Relaxed structures from a DFT study of interstitial H near the interface of amorphous HfO2 on amorphous In3GaZn2O8

They can include metastable forms and reference structures, such as a clean host or a free molecule. Learned potentials proposed many of the starting structures, and made any amorphous part.

A periodic cell (Ga10HHf40In30O160Zn20, net moment 1 μB), relaxed in HSE06:
261
Lattice="11 0 0 0 11 0 0 0 26.6804" pbc="T T T"
O 4.293 5.745 0.289
In 1.708 9.242 0.287
O 5.021 0.001 0.551
Ga 0.827 4.065 0.735
O 3.48 8.27 0.709
O 10.478 5.358 0.865
In 9.629 1.813 0.963
Zn 5.038 1.884 1.105
O 0.428 7.733 1.085
O 7.002 5.303 1.413
Zn 6.904 7.407 1.425
O 7.423 9.636 1.447
O 8.863 7.338 1.539
In 9.618 9.374 1.806
O 0.57 2.584 1.877
O 0.701 10.168 1.915
O 1.929 5.037 1.964
In 4.816 9.512 2.008
In 1.836 0.929 2.072
In 3.668 6.484 2.099
Zn 7.216 0.374 2.309
In 8.884 5.258 2.322
O 3.537 2.139 2.428
Ga 0.745 6.446 2.402
O 9.233 0.384 2.474
O 6.42 2.254 2.508
Zn 5.964 4.116 2.487
O 9.147 3.196 2.749
O 5.373 7.609 2.741
O 3.101 10.39 2.985
Zn 3.02 3.797 3.3
O 2.136 7.332 3.261
O 4.598 5.022 3.447
O 10.5 5.919 3.634
O 5.78 10.682 3.561
Zn 4.254 0.864 3.831
In 1.549 9.205 3.784
O 10.272 9.066 3.893
Zn 7.769 2.402 3.959
In 10.977 3.402 3.987
O 7.891 5.618 4.213
O 0.681 1.298 4.251
In 9.966 0.105 4.524
In 5.755 6.575 4.666
In 9.231 7.367 4.678
O 1.846 3.94 4.798
O 8.026 0.658 4.943
O 7.264 8.078 4.876
In 6.645 9.922 5.35
O 3.494 1.355 5.478
O 9.796 3.688 5.649
O 7.067 3.075 5.66
O 3.857 6.88 5.746
Ga 8.082 4.644 5.831
O 1.874 9.148 5.839
In 1.538 1.272 6.224
In 2.603 5.239 6.234
O 6.313 5.471 6.329
O 4.745 9.705 6.362
O 10.714 0.065 6.526
O 9.884 7.954 6.548
Ga 3.406 8.425 6.626
Zn 5.499 3.573 6.849
Ga 4.255 0.421 6.879
In 7.636 1.428 6.943
Zn 0.306 9.188 6.982
O 7.462 10.365 7.22
O 5.575 1.562 7.402
O 8.789 5.342 7.432
O 3.82 4.202 7.497
O 1.007 5.542 7.47
In 10.547 4.002 7.669
O 2.721 0.356 7.863
O 0.851 2.313 7.925
Ga 9.133 7.078 7.932
O 9.077 2.307 8.082
Zn 6.464 6.014 8.137
O 2.987 8.096 8.444
In 10.329 0.585 8.566
O 7.536 7.579 8.741
O 6.361 4.044 8.792
O 0.526 9.752 8.885
Zn 1.399 6.683 8.999
In 7.05 9.694 9.106
O 10.384 7.028 9.283
Zn 5.425 1.323 9.408
Zn 2.112 2.044 9.384
In 4.349 4.444 9.526
In 2.64 9.946 9.468
O 4.958 10.399 9.587
O 7.29 1.2 9.741
O 5.331 6.38 9.743
O 9.077 10.043 9.74
In 8.031 3.335 9.756
O 10.025 4.253 9.792
O 4 2.458 9.906
O 2.694 5.64 10.201
Ga 10.522 8.791 10.274
O 10.446 1.224 10.514
In 3.757 7.368 10.626
O 2.307 0.517 10.748
O 1.291 7.907 10.748
Ga 9.785 5.919 10.784
In 6.983 7.062 11.001
O 6.596 9.076 11.13
O 1.65 3.017 11.179
O 7.996 5.281 11.164
In 8.561 0.582 11.252
O 9.149 7.673 11.328
O 3.509 9.151 11.548
Ga 5.12 10.134 11.549
In 10.622 3.057 11.597
Zn 0.755 0.386 11.849
O 8.524 2.709 11.772
In 3.564 1.949 11.942
O 4.029 4.071 12.122
In 2.05 4.846 12.075
O 10.83 9.68 12.075
O 5.416 0.886 12.226
O 10.875 5.252 12.162
O 5.268 6.809 12.449
In 1.348 8.314 12.791
Zn 8.101 4.249 12.9
O 8.058 10.684 13.008
In 9.123 8.793 13.087
O 10.818 1.514 13.158
Ga 4.981 5.157 13.206
O 2.256 6.478 13.439
O 2.619 1.011 13.567
O 6.414 4.167 13.739
O 5.19 9.86 13.66
O 1.227 3.909 13.933
O 10.673 7.555 13.911
Zn 5.815 8.027 13.926
O 7.684 7.725 14.045
Hf 6.369 0.408 14.175
Zn 3.372 10.372 14.334
O 9.268 4.647 14.397
Hf 0.084 5.643 14.365
Zn 9.798 0.741 14.703
Hf 1.193 2.048 14.667
O 2.244 8.777 14.689
O 5.24 1.947 15.045
O 4.355 5.332 14.97
O 8.082 0.439 15.372
Hf 3.115 6.966 15.37
O 0.493 10.957 15.393
Zn 8.326 6.743 15.517
O 10.449 2.443 15.684
Hf 5.865 3.923 15.695
O 4.88 7.988 15.657
O 1.531 5.831 15.943
O 2.482 2.409 16.213
O 10.044 5.996 16.248
O 5.86 10.793 16.172
O 7.522 2.823 16.338
O 6.997 5.462 16.347
O 3.125 10.757 16.293
Hf 9.279 3.914 16.391
Hf 1.384 9.752 16.653
Hf 4.356 1.259 16.793
O 7.641 7.954 17.04
Hf 5.804 8.947 17.167
Hf 7.796 0.936 17.287
O 4.732 3.396 17.279
O 2.493 7.842 17.299
O 10.801 8.323 17.384
O 0.108 4.124 17.612
Hf 0.632 6.452 17.67
O 9.477 10.706 17.653
Hf 1.976 3.343 17.879
O 8.628 4.664 18.196
O 5.962 1.301 18.311
O 9.218 2.074 18.286
Hf 7.09 6.036 18.31
Hf 9.033 8.834 18.322
O 5.307 7.412 18.413
O 4.493 9.907 18.526
O 7.219 10.044 18.503
O 1.301 10.688 18.473
O 3.373 1.951 18.664
O 2.181 5.177 18.744
O 0.895 2.142 19.105
Hf 10.48 0.58 19.227
Hf 5.255 3.018 19.347
O 5.949 4.839 19.28
Hf 10.034 3.681 19.426
Hf 3.615 8.158 19.359
O 10.675 5.889 19.511
O 8.351 7.205 19.477
O 1.488 7.736 19.745
Hf 2.504 0.679 20.037
O 10.014 9.524 19.988
Hf 5.896 10.699 20.015
O 6.734 2.538 20.569
Hf 1.514 5.81 20.633
O 4.514 1.046 20.724
O 9.839 1.952 20.72
O 8.697 4.508 20.711
O 3.627 6.625 20.7
O 2.723 9.726 20.727
O 5.084 9.052 20.91
O 0.672 0.215 20.998
H 3.15 3.396 21.038
O 4.057 3.764 20.991
O 0.495 3.999 21.02
Hf 9.287 6.349 21.12
Hf 0.704 9.098 21.178
O 7.325 10.66 21.368
O 2.343 1.999 21.669
O 0.086 6.99 21.881
Hf 7.506 3.531 22.038
Hf 0.335 2.157 22.077
O 8.039 7.603 22.091
O 6.34 5.197 22.345
Hf 4.353 5.622 22.326
O 2.227 5.628 22.522
Hf 3.893 9.15 22.573
Hf 8.217 9.529 22.641
Hf 4.211 2.049 22.714
O 1.961 8.562 22.797
O 10.232 9.412 22.771
O 4.213 0.023 23.135
O 8.794 5.315 23.061
O 6.194 2.353 23.267
O 8.898 2.604 23.298
O 4.815 7.407 23.261
O 4.033 4.007 23.556
O 0.627 0.672 23.713
O 0.43 3.24 23.808
Hf 7.254 6.59 23.8
Hf 1.321 6.881 23.814
O 7.297 8.645 24.235
O 8.621 10.902 24.232
O 3.247 1.808 24.569
Hf 9.717 4.189 24.557
Hf 7.541 1.683 24.694
Hf 10.521 10.238 24.68
O 3.739 9.187 24.839
O 10.913 5.907 24.873
O 6.132 0.18 24.952
O 5.72 5.776 24.956
O 2.833 6.29 24.954
O 0.601 8.497 25.223
Hf 4.12 0.082 25.323
Hf 1.169 1.875 25.277
O 8.021 3.506 25.482
Hf 3.849 4.305 25.549
O 8.399 6.255 25.456
Hf 4.472 7.389 25.622
Hf 7.314 9.87 26.062
O 10.84 0.548 26.177
O 10.584 3.088 26.177
O 2.147 3.526 26.234
O 9.31 9.136 26.193
Zn 6.731 4.675 26.301
O 5.254 3.159 26.363
Hf 10.023 7.099 26.353
O 2.364 0.29 26.503
O 6.076 8.259 26.497
O 7.961 0.945 26.617

A periodic cell (Ga20HHf80In60O320Zn40, charge +1), relaxed in HSE06:
521
Lattice="11 11 0 -11 11 0 0 0 26.6804" pbc="T T T"
O 4.327 5.773 0.321
In 1.718 9.243 0.268
O 4.352 16.772 0.315
In 1.72 20.233 0.291
O -5.962 11.026 0.531
O 5.071 11.008 0.517
O -7.518 8.278 0.713
O 3.478 8.283 0.71
Ga 0.83 4.072 0.766
Ga 0.832 15.072 0.754
O -0.495 5.384 0.908
O -0.498 16.384 0.921
In -1.364 1.81 0.971
In -1.366 12.823 0.956
O 0.417 7.775 1.113
Zn -5.938 12.884 1.113
Zn 5.087 12.869 1.108
O 0.394 18.781 1.136
O -3.955 5.29 1.407
Zn -4.095 7.378 1.407
Zn 6.897 7.381 1.431
O -3.975 16.297 1.434
O -3.575 9.67 1.465
O 7.428 9.676 1.478
O -2.14 7.353 1.558
O -2.153 18.344 1.573
In -1.395 9.397 1.793
In -1.392 20.379 1.808
O 0.598 2.581 1.913
O 0.695 10.211 1.893
In 1.899 11.942 1.934
O 0.602 13.588 1.912
O 0.699 21.205 1.912
O 1.937 5.061 1.975
In -6.14 9.512 1.958
In 4.847 9.516 1.963
In -9.105 11.935 1.977
O 1.942 16.065 1.961
In 3.659 6.521 2.106
In 3.665 17.517 2.095
Zn -3.786 11.408 2.31
In -2.1 5.27 2.351
Ga 0.737 6.461 2.407
Zn 7.22 11.397 2.356
O -7.441 13.148 2.445
O 3.568 13.145 2.427
Zn 5.943 15.126 2.429
In -2.106 16.266 2.361
Ga 0.737 17.454 2.415
O -1.768 11.41 2.48
O 9.238 11.397 2.49
O -4.556 13.28 2.516
O 6.456 13.277 2.514
Zn -5.057 15.127 2.469
O -5.615 7.616 2.746
O -1.823 3.206 2.771
O 5.374 7.624 2.758
O -1.827 14.205 2.772
O -7.885 10.396 2.929
O 3.107 10.407 2.915
Zn 3.026 3.814 3.283
O 2.121 7.365 3.264
Zn 3.03 14.812 3.268
O 2.127 18.356 3.262
O 4.602 5.038 3.448
O 4.611 16.031 3.43
O -5.232 10.697 3.551
O 5.753 10.697 3.562
O -0.51 5.978 3.653
In 1.52 9.255 3.694
O -0.509 16.972 3.662
In 1.528 20.241 3.706
O -0.755 9.099 3.88
Zn -6.787 11.835 3.854
Zn 4.197 11.842 3.852
O -0.753 20.091 3.893
In 0.002 3.347 4.008
Zn -3.23 13.438 3.976
Zn 7.771 13.451 3.979
In 0.003 14.346 4.007
O -3.109 5.626 4.235
O -3.11 16.627 4.244
O 0.659 1.271 4.302
O 0.653 12.275 4.308
In -1.071 11.117 4.525
In 9.932 11.112 4.532
In -5.246 6.579 4.657
In 5.751 6.584 4.67
In -1.78 7.39 4.669
O 1.85 14.992 4.749
In -1.78 18.384 4.68
O 1.845 3.986 4.764
O -3.737 8.097 4.864
O 7.262 8.099 4.867
O -3.004 11.677 4.944
O 7.995 11.676 4.939
In -4.382 9.934 5.331
In 6.612 9.933 5.337
O -7.542 12.306 5.508
O 3.45 12.309 5.51
O -1.206 3.672 5.636
O -1.203 14.672 5.64
O 3.812 6.907 5.674
O 1.824 9.298 5.741
O -3.941 14.096 5.684
O 7.06 14.098 5.686
O 3.817 17.902 5.671
O -9.17 9.286 5.75
Ga -2.918 4.658 5.854
Ga -2.915 15.653 5.857
In 2.592 5.258 6.224
In 2.59 16.256 6.218
O -4.688 5.519 6.348
O -6.276 9.702 6.327
O 4.719 9.705 6.329
In -9.482 12.106 6.256
In 1.51 12.101 6.259
O -4.69 16.516 6.354
O -1.116 7.91 6.549
Ga -7.662 8.46 6.52
Ga 3.328 8.468 6.515
O -0.372 11.017 6.53
O 10.639 11.013 6.529
O -1.115 18.909 6.558
Ga -6.756 11.398 6.92
Ga 4.239 11.401 6.92
Zn -5.499 14.594 6.879
Zn 5.5 14.596 6.878
Zn 0.295 9.158 6.978
In -3.389 12.425 6.954
In 7.609 12.425 6.954
Zn 0.302 20.151 6.984
O -3.577 10.362 7.208
O 7.426 10.361 7.208
O -5.447 12.57 7.4
O 5.551 12.571 7.397
O 3.827 4.258 7.495
O -2.191 5.298 7.451
O 1.008 5.499 7.482
O 3.827 15.262 7.495
O -2.191 16.297 7.454
O 1.01 16.497 7.482
In -0.434 3.957 7.661
In -0.435 14.957 7.667
O 0.839 2.235 7.915
Ga -1.861 7.031 7.94
O -8.279 11.273 7.914
O 2.717 11.273 7.916
O 0.836 13.234 7.92
Ga -1.857 18.027 7.948
O -1.929 2.3 8.065
O -1.934 13.303 8.07
Zn -4.647 6.053 8.168
O 2.799 8.103 8.245
Zn -4.642 17.05 8.173
O 2.809 19.098 8.252
In -0.712 11.57 8.57
In 10.292 11.565 8.565
O -3.471 7.547 8.737
O 7.532 7.544 8.742
O -4.673 15.081 8.81
O 6.325 15.082 8.806
O 0.46 9.757 8.862
O 0.466 20.751 8.867
Zn 1.464 6.71 8.974
Zn 1.466 17.706 8.977
In 7.024 9.65 9.089
In -3.977 9.653 9.09
O -0.599 7.011 9.285
O -0.594 18.007 9.294
Zn -5.584 12.321 9.416
Zn 5.416 12.321 9.414
Zn -8.874 12.92 9.354
Zn 2.122 12.921 9.359
In 4.299 4.462 9.542
In -8.396 9.773 9.53
In 2.596 9.773 9.53
In 4.296 15.463 9.542
O -5.99 10.387 9.576
O 5.013 10.387 9.572
In -2.987 3.354 9.74
O -1.977 10.037 9.737
O 9.027 10.032 9.735
O -3.718 12.255 9.729
O 7.284 12.254 9.72
O -0.974 4.226 9.784
O -5.743 6.417 9.827
O 5.26 6.415 9.829
In -2.988 14.353 9.751
O -0.976 15.226 9.793
O -7.022 13.452 9.887
O 3.977 13.453 9.887
O 2.652 5.649 10.244
Ga -0.511 8.793 10.255
O 2.651 16.646 10.251
Ga -0.506 19.788 10.261
O -0.582 1.187 10.514
O -0.588 12.192 10.521
O 1.318 8.033 10.704
O -8.69 11.437 10.739
O 2.307 11.438 10.743
O 1.323 19.027 10.715
Ga -1.211 5.896 10.77
Ga -1.21 16.892 10.783
In -4.008 7.046 10.982
In 6.994 7.043 10.985
In 3.766 7.175 11.13
In 3.763 18.177 11.129
O 1.641 2.954 11.18
O -3.001 5.261 11.155
O -4.363 9.065 11.163
O 6.635 9.06 11.161
In 8.514 11.576 11.242
O 1.64 13.956 11.187
O -3.002 16.258 11.171
O -1.848 7.653 11.32
In -2.489 11.578 11.252
O -1.846 18.651 11.325
O -7.433 9.141 11.547
O 3.567 9.14 11.539
Ga -5.844 10.125 11.537
Ga 5.155 10.124 11.529
In -0.397 3.019 11.567
In -0.399 14.021 11.581
O -2.49 2.699 11.76
Zn -10.252 11.371 11.838
Zn 0.746 11.379 11.844
O -2.494 13.7 11.774
In -7.448 12.912 11.919
In 3.553 12.916 11.92
O 4.037 4.059 12.111
In 2.027 4.775 12.097
O -0.212 9.683 12.078
O 4.034 15.062 12.114
In 2.023 15.776 12.109
O -0.208 20.676 12.086
O -0.132 5.227 12.156
O -5.584 11.879 12.226
O 5.417 11.877 12.219
O -0.135 16.223 12.172
O -5.604 6.747 12.544
O 5.396 6.742 12.546
In 1.311 8.321 12.776
In 1.311 19.312 12.788
Zn -2.965 4.205 12.89
Zn -2.967 15.202 12.91
O -2.948 10.701 13.031
O 8.055 10.698 13.019
O -0.176 1.507 13.148
In -1.892 8.796 13.071
In -1.89 19.79 13.079
O 2.586 6.591 13.159
O -0.172 12.514 13.161
O 2.591 17.59 13.178
Ga 4.964 5.091 13.274
Ga 4.966 16.096 13.27
O -8.386 12.006 13.563
O 2.621 12.015 13.567
O -5.8 9.862 13.683
O 5.204 9.86 13.68
O -0.312 7.49 13.85
O -4.619 15.095 13.818
O 6.387 15.095 13.795
O 1.227 3.93 13.941
O -0.311 18.484 13.862
Zn 5.866 8.049 13.972
Zn -5.14 8.051 13.976
O 1.231 14.935 13.958
O 7.724 7.748 14.107
O -3.279 7.758 14.101
Hf -4.643 11.423 14.208
Hf 6.361 11.42 14.198
Hf -0.035 5.578 14.345
Zn -7.633 10.368 14.327
Zn 3.373 10.376 14.326
O -1.811 4.602 14.4
O -1.819 15.603 14.424
Hf -0.034 16.576 14.374
O 2.233 8.78 14.633
Hf 1.183 2.033 14.671
Zn -1.21 11.741 14.703
Zn 9.787 11.732 14.682
Hf 1.195 13.034 14.685
O 2.223 19.77 14.66
O 4.307 5.308 15.008
O 4.326 16.308 15.013
O -5.796 12.932 15.112
O 5.215 12.933 15.101
Hf 3.126 7.013 15.331
Hf 3.131 18 15.347
O -10.509 10.96 15.399
O 0.495 10.963 15.4
O -2.928 11.483 15.39
O 8.079 11.452 15.379
O -0.571 2.452 15.646
Zn -2.708 6.742 15.567
Zn -2.717 17.711 15.569
O -6.109 7.983 15.679
O 4.891 7.985 15.673
O -0.554 13.454 15.666
O 1.48 5.915 15.792
Hf -5.199 14.908 15.783
Hf 5.825 14.901 15.766
O 1.484 16.916 15.824
O -0.999 5.961 16.238
O -5.127 10.78 16.197
O 5.881 10.785 16.195
O -8.542 13.365 16.221
O 2.474 13.385 16.233
O -7.876 10.711 16.292
O 3.129 10.725 16.289
O -0.995 16.954 16.257
Hf -1.753 3.876 16.41
O -4.013 5.441 16.383
O -3.533 13.828 16.41
O 7.49 13.809 16.383
Hf -1.748 14.869 16.438
O -4.069 16.463 16.395
Hf -9.627 9.742 16.671
Hf 1.381 9.75 16.68
Hf -6.667 12.209 16.851
Hf 4.349 12.22 16.852
O 7.644 7.942 17.066
O -3.36 7.953 17.073
O 2.46 7.843 17.23
Hf -5.192 8.949 17.204
Hf 5.826 8.947 17.186
Hf -3.228 11.934 17.317
Hf 7.786 11.918 17.301
O -6.391 14.416 17.35
O 4.686 14.409 17.349
O 2.486 18.834 17.269
O -0.215 8.297 17.389
O -0.199 19.299 17.385
O 0.162 4.134 17.565
Hf 0.635 6.417 17.596
O 0.139 15.126 17.601
Hf 0.646 17.423 17.643
O -1.537 10.706 17.669
O 9.475 10.692 17.665
Hf 2.054 3.341 17.881
Hf 2.019 14.33 17.906
O -1.74 2.086 18.233
O -2.342 4.653 18.23
O -1.753 13.099 18.242
O -2.367 15.674 18.218
Hf -3.909 6.042 18.337
Hf -1.958 8.836 18.348
O -5.075 12.292 18.332
O 5.963 12.29 18.334
Hf -1.956 19.811 18.345
O -5.68 7.403 18.439
O 5.317 7.43 18.441
Hf -3.919 17.03 18.354
O -6.505 9.908 18.532
O 4.512 9.94 18.518
O -3.787 10.045 18.539
O 7.232 10.036 18.523
O -9.711 10.691 18.485
O 1.295 10.694 18.479
O 2.195 5.223 18.694
O -7.654 12.893 18.688
O 3.376 12.913 18.68
O 2.187 16.193 18.713
O 0.894 2.167 19.094
O 0.906 13.157 19.131
Hf -0.506 0.566 19.21
Hf -0.51 11.592 19.221
O -5.033 15.82 19.33
O 6.01 15.836 19.339
Hf -0.92 3.664 19.377
Hf -7.372 8.16 19.399
Hf 3.67 8.227 19.408
Hf 5.262 14.022 19.444
Hf -0.948 14.696 19.433
O -0.259 5.875 19.519
O -2.623 7.187 19.491
Hf -5.785 14.015 19.45
O -0.31 16.888 19.511
O -2.649 18.197 19.503
O 1.545 7.824 19.761
O 1.514 18.728 19.76
O -0.977 9.522 20.002
Hf -5.119 10.726 20.039
Hf 5.923 10.732 20.029
O -0.979 20.493 19.998
Hf -8.532 11.698 20.107
Hf 2.511 11.72 20.094
O -4.216 13.438 20.529
O 6.867 13.492 20.503
Hf 1.604 5.948 20.589
Hf 1.541 16.787 20.636
O -1.144 1.951 20.688
O 3.659 6.617 20.651
O -6.534 12.052 20.746
O 4.542 12.072 20.727
O -1.168 12.962 20.703
O -2.298 15.504 20.73
O 3.637 17.574 20.66
O -2.13 4.47 20.782
O -8.302 9.733 20.753
O 2.74 9.778 20.774
O -5.945 9.052 20.91
O 5.084 9.063 20.903
O 0.682 3.977 21.01
O -10.391 11.171 21.028
O 0.644 11.229 21.003
O 0.484 15.01 21.038
H 1.511 3.457 21.069
Hf -1.67 6.362 21.127
O -6.763 14.706 21.139
O 4.314 14.706 21.146
Hf -1.697 17.34 21.141
Hf 0.711 9.148 21.213
Hf 0.704 20.053 21.2
O -3.703 10.642 21.401
O 7.339 10.656 21.392
O -8.804 12.981 21.73
O 2.317 12.953 21.727
O 0.122 7.013 21.867
O 0.111 17.98 21.885
Hf -3.468 3.504 22
Hf -3.52 14.485 22.001
O -2.924 7.613 22.105
Hf 0.326 13.17 22.076
O -2.961 18.601 22.102
Hf 0.16 1.936 22.228
Hf 4.394 5.509 22.235
Hf 4.415 16.506 22.227
O -4.557 5.219 22.367
O -4.597 16.201 22.394
O 2.266 5.679 22.503
O 2.273 16.632 22.533
Hf -7.107 9.15 22.605
Hf 3.915 9.166 22.606
Hf -2.786 9.532 22.668
Hf 8.207 9.511 22.668
Hf -6.876 13.163 22.662
Hf 4.177 13.169 22.652
O 1.975 8.587 22.822
O -0.765 9.427 22.797
O 1.962 19.554 22.833
O -0.779 20.391 22.819
O -2.119 5.345 23.083
O -6.831 11.054 23.124
O 4.221 11.06 23.125
O -2.144 16.357 23.076
O -2.002 2.556 23.239
O 6.244 13.366 23.239
O -6.205 7.382 23.27
O 4.801 7.382 23.264
O -4.84 13.365 23.262
O -2.128 13.614 23.285
O 4.017 4.064 23.632
O 4.073 15.058 23.634
O 0.607 11.687 23.721
O 0.591 0.616 23.761
O 0.461 3.204 23.824
Hf -3.705 6.582 23.804
Hf 1.36 6.889 23.821
O 0.413 14.255 23.818
Hf -3.731 17.58 23.807
Hf 1.358 17.848 23.827
O 8.623 10.895 24.249
O -3.703 8.643 24.263
O 7.28 8.641 24.271
O -2.382 10.916 24.251
Hf -1.234 4.206 24.545
O -7.802 12.833 24.57
O 3.224 12.849 24.566
Hf -1.295 15.215 24.559
Hf -0.484 10.263 24.696
Hf -3.48 12.703 24.676
Hf 7.565 12.681 24.659
Hf -0.511 21.19 24.744
O -7.242 9.209 24.848
O 3.77 9.217 24.841
O -0.044 5.908 24.9
O -4.867 11.184 24.935
O 6.146 11.207 24.935
O -0.06 16.9 24.914
O -5.22 5.81 24.99
O 5.757 5.806 25.003
O 2.817 6.316 25.029
O 2.823 17.301 25.042
O 0.598 8.514 25.235
Hf 1.184 1.882 25.308
Hf -6.872 11.121 25.273
Hf 4.135 11.136 25.266
Hf 1.173 12.913 25.257
O 0.591 19.481 25.267
O -2.956 3.519 25.398
O -2.564 6.257 25.481
O -2.976 14.506 25.488
O -2.575 17.234 25.481
Hf 3.844 4.338 25.605
Hf -6.495 7.393 25.581
Hf 4.496 7.4 25.592
Hf 3.858 15.332 25.604
Hf -3.694 9.895 26.074
Hf 7.28 9.901 26.094
O -0.159 0.547 26.21
O -0.406 3.107 26.212
O -1.689 9.157 26.218
O -0.141 11.581 26.195
O -0.409 14.124 26.209
O -1.716 20.135 26.228
O 2.157 3.51 26.29
Zn -4.224 4.671 26.285
O 2.161 14.522 26.274
Zn -4.252 15.68 26.315
Hf -0.961 7.113 26.364
O -5.744 14.18 26.394
O 5.278 14.188 26.41
Hf -0.968 18.09 26.377
O -8.627 11.298 26.512
O 2.39 11.297 26.505
O -4.948 8.305 26.55
O 6.051 8.297 26.564
O -3.046 11.964 26.621
O 7.965 11.979 26.613
